Relaxed structures from a DFT study of MoOCl4 adsorbed on bare Cu(111)

They can include metastable forms and reference structures, such as a clean host or a free molecule. Learned potentials proposed many of the starting structures, and made any amorphous part.

A slab (Cl4Cu64MoO), relaxed in r2SCAN+rVV10 with the first 32 atoms held:
70
Lattice="10.07 0 0 -5.035 8.7209 0 0 0 27" pbc="T T F"
Cu 0 1.454 5
Cu 2.518 1.454 5
Cu 5.035 1.454 5
Cu 7.553 1.454 5
Cu -1.259 3.634 5
Cu 1.259 3.634 5
Cu 3.776 3.634 5
Cu 6.294 3.634 5
Cu -2.518 5.814 5
Cu 0 5.814 5
Cu 2.518 5.814 5
Cu 5.035 5.814 5
Cu -3.776 7.994 5
Cu -1.259 7.994 5
Cu 1.259 7.994 5
Cu 3.776 7.994 5
Cu 1.259 0.727 7.056
Cu 3.776 0.727 7.056
Cu 6.294 0.727 7.056
Cu 8.811 0.727 7.056
Cu 0 2.907 7.056
Cu 2.518 2.907 7.056
Cu 5.035 2.907 7.056
Cu 7.553 2.907 7.056
Cu -1.259 5.087 7.056
Cu 1.259 5.087 7.056
Cu 3.776 5.087 7.056
Cu 6.294 5.087 7.056
Cu -2.518 7.267 7.056
Cu 0 7.267 7.056
Cu 2.518 7.267 7.056
Cu 5.035 7.267 7.056
Cu 2.491 0.013 9.102
Cu 5.003 0.003 9.137
Cu 7.512 0.014 9.103
Cu 10.037 0.019 9.085
Cu 1.224 2.209 9.104
Cu 3.743 2.19 9.085
Cu 6.262 2.192 9.084
Cu 8.776 2.209 9.103
Cu -0.033 4.368 9.094
Cu 2.474 4.382 9.104
Cu 5.004 4.382 9.079
Cu 7.53 4.384 9.103
Cu -1.307 6.573 9.108
Cu 1.241 6.573 9.107
Cu 3.732 6.555 9.109
Cu 6.273 6.554 9.111
Cu -0.04 5.851 11.025
Cu -0.046 1.469 11.118
Cu 2.471 1.497 11.098
Cu 4.993 1.508 11.109
Cu 7.513 1.496 11.098
Cu 3.757 3.646 11.092
Cu 6.23 3.644 11.09
Cu 4.993 5.83 11.111
Cu -3.843 8.022 11.116
Cu 3.756 8.024 11.115
Cu -1.304 3.632 11.159
Cu 1.211 3.631 11.161
Cu -2.586 5.829 11.161
Cu 2.508 5.832 11.161
Cu -1.316 8.036 11.191
Cu 1.238 8.036 11.198
Cl -1.774 4.966 13.297
Cl 1.587 4.965 13.271
Cl -1.729 8.265 13.489
Cl 1.565 8.257 13.512
Mo -0.091 6.576 14.015
O -0.09 6.421 15.653

A slab (Cl4Cu64MoO), relaxed in r2SCAN+rVV10 with the first 32 atoms held:
70
Lattice="10.07 0 0 -5.035 8.7209 0 0 0 27" pbc="T T F"
Cu 0 1.454 5
Cu 2.518 1.454 5
Cu 5.035 1.454 5
Cu 7.553 1.454 5
Cu -1.259 3.634 5
Cu 1.259 3.634 5
Cu 3.776 3.634 5
Cu 6.294 3.634 5
Cu -2.518 5.814 5
Cu 0 5.814 5
Cu 2.518 5.814 5
Cu 5.035 5.814 5
Cu -3.776 7.994 5
Cu -1.259 7.994 5
Cu 1.259 7.994 5
Cu 3.776 7.994 5
Cu 1.259 0.727 7.056
Cu 3.776 0.727 7.056
Cu 6.294 0.727 7.056
Cu 8.811 0.727 7.056
Cu 0 2.907 7.056
Cu 2.518 2.907 7.056
Cu 5.035 2.907 7.056
Cu 7.553 2.907 7.056
Cu -1.259 5.087 7.056
Cu 1.259 5.087 7.056
Cu 3.776 5.087 7.056
Cu 6.294 5.087 7.056
Cu -2.518 7.267 7.056
Cu 0 7.267 7.056
Cu 2.518 7.267 7.056
Cu 5.035 7.267 7.056
Cu 2.495 0.021 9.082
Cu 4.998 0.035 9.107
Cu 7.531 0.027 9.101
Cu 10.049 0.017 9.085
Cu 1.24 2.201 9.082
Cu 3.765 2.216 9.146
Cu 6.259 2.165 9.117
Cu 8.773 2.216 9.128
Cu -0.041 4.377 9.1
Cu 2.5 4.383 9.101
Cu 4.997 4.386 9.084
Cu 7.533 4.384 9.086
Cu -1.302 6.554 9.093
Cu 1.242 6.552 9.096
Cu 3.752 6.551 9.099
Cu 6.261 6.537 9.152
Cu 6.245 3.656 11.021
Cu 0.005 1.465 11.108
Cu 2.468 1.466 11.111
Cu 1.212 3.636 11.078
Cu -0.039 5.867 11.089
Cu 2.426 5.874 11.149
Cu -3.798 8.027 11.125
Cu -1.303 8.023 11.098
Cu 1.217 8.019 11.09
Cu 3.772 8.026 11.082
Cu 7.57 1.437 11.185
Cu -1.278 3.668 11.188
Cu 3.723 3.657 11.178
Cu -2.546 5.852 11.197
Cu 5.02 5.86 11.184
Cu 4.998 1.477 11.269
Cl 3.615 5.201 13.008
O 7.7 1.579 13.278
Mo 6.545 2.82 13.348
Cl -1.772 4.642 13.305
Cl 4.592 1.44 13.558
Cl 5.935 3.836 15.317

A slab (Cl4Cu64MoO), relaxed in rev-vdW-DF2 with the first 32 atoms held:
70
Lattice="10.204 0 0 -5.102 8.8369 0 0 0 27.3591" pbc="T T F"
Cu 0 1.473 5.066
Cu 2.551 1.473 5.066
Cu 5.102 1.473 5.066
Cu 7.653 1.473 5.066
Cu -1.276 3.682 5.066
Cu 1.276 3.682 5.066
Cu 3.826 3.682 5.066
Cu 6.378 3.682 5.066
Cu -2.551 5.891 5.066
Cu 0 5.891 5.066
Cu 2.551 5.891 5.066
Cu 5.102 5.891 5.066
Cu -3.826 8.1 5.066
Cu -1.276 8.1 5.066
Cu 1.276 8.1 5.066
Cu 3.826 8.1 5.066
Cu 1.276 0.737 7.15
Cu 3.826 0.737 7.15
Cu 6.378 0.737 7.15
Cu 8.928 0.737 7.15
Cu 0 2.946 7.15
Cu 2.551 2.946 7.15
Cu 5.102 2.946 7.15
Cu 7.653 2.946 7.15
Cu -1.276 5.155 7.15
Cu 1.276 5.155 7.15
Cu 3.826 5.155 7.15
Cu 6.378 5.155 7.15
Cu -2.551 7.364 7.15
Cu 0 7.364 7.15
Cu 2.552 7.364 7.15
Cu 5.102 7.364 7.15
Cu 2.518 0.025 9.213
Cu 5.077 0.012 9.21
Cu 7.624 0.016 9.206
Cu 10.172 0.03 9.217
Cu 1.246 2.218 9.207
Cu 3.785 2.233 9.233
Cu 6.355 2.224 9.21
Cu 8.91 2.232 9.246
Cu -0.053 4.449 9.247
Cu 2.529 4.439 9.207
Cu 5.064 4.434 9.213
Cu 7.632 4.426 9.222
Cu -1.293 6.642 9.222
Cu 1.247 6.632 9.246
Cu 3.785 6.641 9.217
Cu 6.35 6.643 9.186
Cu 1.231 3.708 11.18
Cu 6.321 3.697 11.247
Cu -2.612 5.926 11.243
Cu 5.087 5.925 11.238
Cu -3.863 8.096 11.237
Cu -1.317 8.141 11.247
Cu -0.034 1.46 11.306
Cu 2.536 1.482 11.295
Cu 5.076 1.488 11.273
Cu 7.604 1.475 11.267
Cu -1.338 3.703 11.341
Cu 3.811 3.69 11.295
Cu -0.049 5.934 11.341
Cu 2.545 5.927 11.306
Cu 1.249 8.141 11.267
Cu 3.788 8.123 11.259
Cl 1.123 1.841 13.485
Cl 2.787 4.723 13.483
Cl -1.718 3.514 13.686
Cl -0.081 6.349 13.687
Mo 0.555 4.091 14.206
O 0.676 4.021 15.86

A slab (Cl4Cu64MoO), relaxed in vdW-DF2 with the first 32 atoms held:
70
Lattice="10.6168 0 0 -5.3084 9.1944 0 0 0 28.4661" pbc="T T F"
Cu 0 1.533 5.271
Cu 2.655 1.533 5.271
Cu 5.308 1.533 5.271
Cu 7.963 1.533 5.271
Cu -1.327 3.831 5.271
Cu 1.327 3.831 5.271
Cu 3.981 3.831 5.271
Cu 6.636 3.831 5.271
Cu -2.655 6.13 5.271
Cu 0 6.13 5.271
Cu 2.655 6.13 5.271
Cu 5.308 6.13 5.271
Cu -3.981 8.428 5.271
Cu -1.327 8.428 5.271
Cu 1.327 8.428 5.271
Cu 3.981 8.428 5.271
Cu 1.327 0.766 7.439
Cu 3.981 0.766 7.439
Cu 6.636 0.766 7.439
Cu 9.289 0.766 7.439
Cu 0 3.065 7.439
Cu 2.655 3.065 7.439
Cu 5.308 3.065 7.439
Cu 7.963 3.065 7.439
Cu -1.327 5.363 7.439
Cu 1.327 5.363 7.439
Cu 3.981 5.363 7.439
Cu 6.636 5.363 7.439
Cu -2.655 7.662 7.439
Cu 0 7.662 7.439
Cu 2.655 7.662 7.439
Cu 5.308 7.662 7.439
Cu 2.631 0.017 9.581
Cu 5.293 0.008 9.577
Cu 7.946 0.009 9.571
Cu 10.594 0.019 9.585
Cu -1.337 2.321 9.62
Cu 1.306 2.293 9.569
Cu 3.95 2.317 9.603
Cu 6.621 2.308 9.577
Cu -0.056 4.63 9.617
Cu 2.648 4.617 9.569
Cu 5.281 4.608 9.582
Cu 7.95 4.597 9.6
Cu -1.333 6.906 9.6
Cu 1.301 6.894 9.618
Cu 3.954 6.906 9.584
Cu 6.619 6.905 9.552
Cu 1.302 3.845 11.584
Cu -0.018 1.501 11.744
Cu 2.657 1.533 11.746
Cu 5.297 1.538 11.736
Cu 7.925 1.519 11.718
Cu 6.585 3.836 11.704
Cu -2.698 6.155 11.701
Cu 2.672 6.162 11.739
Cu 5.312 6.153 11.699
Cu -3.999 8.411 11.698
Cu 3.963 8.438 11.725
Cu -1.355 8.467 11.704
Cu 1.32 8.467 11.718
Cu -1.382 3.833 11.809
Cu 3.979 3.827 11.751
Cu -0.028 6.176 11.811
Cl 1.277 1.885 14.229
Cl 2.981 4.797 14.234
Cl -1.587 3.599 14.326
Cl 0.086 6.453 14.33
Mo 0.719 4.164 14.992
O 0.767 4.133 16.666

A slab (Cl4Cu64MoO), relaxed in rev-vdW-DF2 with the first 32 atoms held:
70
Lattice="10.204 0 0 -5.102 8.8369 0 0 0 27.3591" pbc="T T F"
Cu 0 1.473 5.066
Cu 2.551 1.473 5.066
Cu 5.102 1.473 5.066
Cu 7.653 1.473 5.066
Cu -1.276 3.682 5.066
Cu 1.276 3.682 5.066
Cu 3.826 3.682 5.066
Cu 6.378 3.682 5.066
Cu -2.551 5.891 5.066
Cu 0 5.891 5.066
Cu 2.551 5.891 5.066
Cu 5.102 5.891 5.066
Cu -3.826 8.1 5.066
Cu -1.276 8.1 5.066
Cu 1.276 8.1 5.066
Cu 3.826 8.1 5.066
Cu 1.276 0.737 7.15
Cu 3.826 0.737 7.15
Cu 6.378 0.737 7.15
Cu 8.928 0.737 7.15
Cu 0 2.946 7.15
Cu 2.551 2.946 7.15
Cu 5.102 2.946 7.15
Cu 7.653 2.946 7.15
Cu -1.276 5.155 7.15
Cu 1.276 5.155 7.15
Cu 3.826 5.155 7.15
Cu 6.378 5.155 7.15
Cu -2.551 7.364 7.15
Cu 0 7.364 7.15
Cu 2.552 7.364 7.15
Cu 5.102 7.364 7.15
Cu 2.533 0.02 9.199
Cu 5.07 0.038 9.228
Cu 7.633 0.024 9.217
Cu 10.185 0.017 9.203
Cu 1.26 2.229 9.199
Cu 6.346 2.198 9.239
Cu -0.041 4.434 9.223
Cu 2.535 4.44 9.219
Cu 5.072 4.438 9.213
Cu 7.638 4.437 9.208
Cu -1.311 6.643 9.203
Cu 1.264 6.635 9.214
Cu 3.804 6.633 9.219
Cu 3.82 2.246 9.263
Cu 8.893 2.247 9.25
Cu 6.336 6.629 9.252
Cu 1.229 3.68 11.221
Cu 6.351 3.707 11.195
Cu -0.047 5.942 11.239
Cu 1.234 8.118 11.236
Cu 3.828 8.123 11.224
Cu 7.674 1.443 11.318
Cu 0.012 1.477 11.251
Cu 2.509 1.48 11.256
Cu 3.774 3.698 11.316
Cu -2.58 5.937 11.29
Cu 2.456 5.948 11.296
Cu 5.105 5.933 11.333
Cu -3.843 8.129 11.273
Cu -1.315 8.124 11.25
Cu 5.074 1.494 11.405
Cu -1.296 3.719 11.357
Cl 3.675 5.267 13.155
O 7.795 1.486 13.445
Mo 6.783 2.86 13.532
Cl -1.524 4.45 13.581
Cl 4.711 1.622 13.706
Cl 6.147 3.936 15.465

A slab (Cl4Cu64MoO), relaxed in vdW-DF2 with the first 32 atoms held:
70
Lattice="10.6168 0 0 -5.3084 9.1944 0 0 0 28.4661" pbc="T T F"
Cu 0 1.533 5.271
Cu 2.655 1.533 5.271
Cu 5.308 1.533 5.271
Cu 7.963 1.533 5.271
Cu -1.327 3.831 5.271
Cu 1.327 3.831 5.271
Cu 3.981 3.831 5.271
Cu 6.636 3.831 5.271
Cu -2.655 6.13 5.271
Cu 0 6.13 5.271
Cu 2.655 6.13 5.271
Cu 5.308 6.13 5.271
Cu -3.981 8.428 5.271
Cu -1.327 8.428 5.271
Cu 1.327 8.428 5.271
Cu 3.981 8.428 5.271
Cu 1.327 0.766 7.439
Cu 3.981 0.766 7.439
Cu 6.636 0.766 7.439
Cu 9.289 0.766 7.439
Cu 0 3.065 7.439
Cu 2.655 3.065 7.439
Cu 5.308 3.065 7.439
Cu 7.963 3.065 7.439
Cu -1.327 5.363 7.439
Cu 1.327 5.363 7.439
Cu 3.981 5.363 7.439
Cu 6.636 5.363 7.439
Cu -2.655 7.662 7.439
Cu 0 7.662 7.439
Cu 2.655 7.662 7.439
Cu 5.308 7.662 7.439
Cu 2.641 0.011 9.558
Cu 5.281 0.043 9.598
Cu 7.947 0.025 9.584
Cu 10.603 0.009 9.561
Cu 1.316 2.312 9.554
Cu 3.983 2.332 9.635
Cu 6.609 2.29 9.628
Cu 9.255 2.337 9.632
Cu -0.045 4.607 9.594
Cu 2.65 4.616 9.59
Cu 5.302 4.599 9.622
Cu 7.949 4.602 9.598
Cu -1.351 6.91 9.554
Cu 1.333 6.893 9.579
Cu 3.966 6.883 9.596
Cu 6.586 6.889 9.607
Cu 0.024 1.52 11.695
Cu 2.604 1.519 11.697
Cu 1.283 3.808 11.652
Cu 6.659 3.823 11.736
Cu -2.672 6.188 11.702
Cu -0.048 6.188 11.68
Cu -1.367 8.436 11.702
Cu 1.284 8.436 11.679
Cu 3.999 8.447 11.659
Cu -3.988 8.454 11.727
Cu 7.996 1.475 11.768
Cu 3.916 3.81 11.752
Cu -1.313 3.875 11.842
Cu 2.53 6.194 11.763
Cu 5.367 6.177 11.794
Cu 5.26 1.521 11.851
Cl 3.856 5.472 13.647
O 8.099 1.459 14.048
Mo 7.209 2.931 14.181
Cl -1.37 4.383 14.236
Cl 4.99 1.781 14.252
Cl 6.517 4.095 16.091
